Hexagonal YRhP from first principles

YRhP was modelled from YRuP (P-62m; itself a constructed crystal) by replacing Ru by Rh.

How was it computed?
We optimised the atoms and lattice with plane-wave r2SCAN in our DFT code, keeping the symmetry. For comparison we relaxed it with PBEsol (our DFT code).

Computing times, on virtual CPUs of a shared AMD EPYC server
Method | k-points | One run
r2SCAN (our DFT code) | 6×6×9 | 58 s on 1 CPU
PBEsol (our DFT code) | 6×6×9 | 20 s on 1 CPU
MS-PBEl (VASP) | 6×6×9 | not given
r2SCAN+SOC (our DFT code) | 6×6×9 | 2.2 min on 12 CPUs
HSE06 (our DFT code) | 6×6×9 | 58 s on 8 CPUs
PBEsol+DMFT (w2dynamics) | 10×8×8 | not given
One run is the wall time to compute the 9-atom cell from scratch, at fixed geometry with those k-points, plus any analysis of its bands, orbitals and charges, which differs between methods. DMFT's k-points and times are for primitive cells, which can have fewer atoms, and one run covers its bands and all the iterations of its loop.

The formation energy's elemental references include orthorhombic P. The resistivity is only the part that phonons cause in a perfect, ordered crystal, by the Boltzmann equation with harmonic phonons and no thermal expansion. In tests, half of 74 compounds measured 1.1 to 2 times r2SCAN's value, or 1.2 to 2.1 times PBEsol's, in part from their defects. A quarter measured more, carbides often several times as much, and a few about a third less than was computed. With a mean free path under about 3 nm a real metal's resistivity begins to saturate. That is left out, and may be why PBEsol puts titanium's and vanadium's about 25% high. Vanadium's is 60% high in r2SCAN, which makes its coupling too strong. The mean over directions is the inverse of the mean conductivity, and is near a polycrystal's value.

Where are the atoms?
{"space_group": "P-62m (No. 189)", "abc_angstrom": [6.689, 6.689, 3.971], "angles": [90, 90, 120], "sites": [["P", "1a", 0, 0, 0], ["P", "2d", 0.3333, 0.6667, 0.5], ["Y", "3f", 0, 0.5843, 0], ["Rh", "3g", 0, 0.2405, 0.5]]}

What is known of its stability?
At 0 K, r2SCAN finds no imaginary vibration in a supercell of 144 atoms.

What does the calculation predict?
Property | r2SCAN | PBEsol
Formation energy (eV/atom) | −1.347 | −1.307
Volume per atom (Å³) | 17.10 | 16.60
Resistivity from phonons at 300 K (mean over directions), in μΩ cm | 175 | 136
Bulk modulus (GPa) | n/a | 156

It has no band gap in r2SCAN, and the states at the Fermi level are mainly Rh d and Y d. It has none in HSE06 either. Dynamical mean-field theory (PBEsol+DMFT in w2dynamics; U = 4.5 eV and J = 0.67 eV on Rh d; a static U of 2 eV on P p) describes the paramagnet at 600 K. Such results depend on U and J, and some true Mott insulators stay metals. The paramagnet is a Fermi liquid. It has a mass enhancement of 1.1 and no large unscreened d moment.